Relaxed crystal structures

CaMnCuP2 (P3m1), relaxed in r2SCAN+rVV10:
{"group": "P3m1", "cell": {"a": 3.927, "c": 6.695}, "sites": [["Ca", "1a", 0, 0, 0], ["P", "1b", "1/3", "2/3", 0.2656], ["P", "1c", "2/3", "1/3", 0.7192], ["Mn", "1b", "1/3", "2/3", 0.6113], ["Cu", "1c", "2/3", "1/3", 0.3604]]}

Zr3Tl2P2 (P-3m1), relaxed in r2SCAN+rVV10:
{"group": "P-3m1", "cell": {"a": 3.572, "c": 13.903}, "sites": [["Zr", "1a", 0, 0, 0], ["Zr", "2c", 0, 0, 0.2344], ["P", "2d", "1/3", "2/3", 0.1209], ["Tl", "2d", "2/3", "1/3", 0.4084]]}

Y4C2PI (R-3m), relaxed in r2SCAN+rVV10:
{"group": "R-3m", "cell": {"a": 3.798, "c": 40.877}, "sites": [["P", "3a", 0, 0, 0], ["I", "3b", 0, 0, 0.5], ["Y", "6c", 0, 0, 0.3749], ["Y", "6c", 0, 0, 0.1061], ["C", "6c", 0, 0, 0.2532]]}

Sc4C2PI (R-3m), relaxed in r2SCAN+rVV10:
{"group": "R-3m", "cell": {"a": 3.55, "c": 38.044}, "sites": [["P", "3a", 0, 0, 0], ["I", "3b", 0, 0, 0.5], ["Sc", "6c", 0, 0, 0.3754], ["Sc", "6c", 0, 0, 0.1046], ["C", "6c", 0, 0, 0.2538]]}

Sc4C2PI (P-6m2), relaxed in r2SCAN+rVV10:
{"group": "P-6m2", "cell": {"a": 3.545, "c": 12.758}, "sites": [["P", "1a", 0, 0, 0], ["Sc", "2h", "1/3", "2/3", 0.1301], ["C", "2i", "2/3", "1/3", 0.2409], ["Sc", "2g", 0, 0, 0.3165], ["I", "1d", "1/3", "2/3", 0.5]]}

Lu4C2PI (P-6m2), relaxed in r2SCAN+rVV10:
{"group": "P-6m2", "cell": {"a": 3.678, "c": 13.299}, "sites": [["P", "1a", 0, 0, 0], ["Lu", "2h", "1/3", "2/3", 0.1288], ["C", "2i", "2/3", "1/3", 0.2415], ["Lu", "2g", 0, 0, 0.3188], ["I", "1d", "1/3", "2/3", 0.5]]}

Sc4C2PI (R-3m), relaxed in r2SCAN:
{"group": "R-3m", "cell": {"a": 3.56, "c": 38.22}, "sites": [["P", "3a", 0, 0, 0], ["I", "3b", 0, 0, 0.5], ["Sc", "6c", 0, 0, 0.3752], ["Sc", "6c", 0, 0, 0.1043], ["C", "6c", 0, 0, 0.254]]}

Sc4C2PI (P63/mmc), relaxed in r2SCAN+rVV10:
{"group": "P6_3/mmc", "cell": {"a": 3.549, "c": 25.301}, "sites": [["P", "2a", 0, 0, 0], ["Sc", "4f", "1/3", "2/3", 0.0634], ["C", "4f", "2/3", "1/3", 0.1195], ["Sc", "4e", 0, 0, 0.1575], ["I", "2c", "1/3", "2/3", 0.25]]}

Sc4C2PI (R3m), relaxed in r2SCAN+rVV10:
{"group": "R3m", "cell": {"a": 3.574, "c": 38.088}, "sites": [["I", "3a", 0, 0, 0], ["Sc", "3a", 0, 0, 0.4006], ["C", "3a", 0, 0, 0.7559], ["Sc", "3a", 0, 0, 0.1292], ["C", "3a", 0, 0, 0.4966], ["Sc", "3a", 0, 0, 0.8591], ["P", "3a", 0, 0, 0.2397], ["Sc", "3a", 0, 0, 0.6086]]}
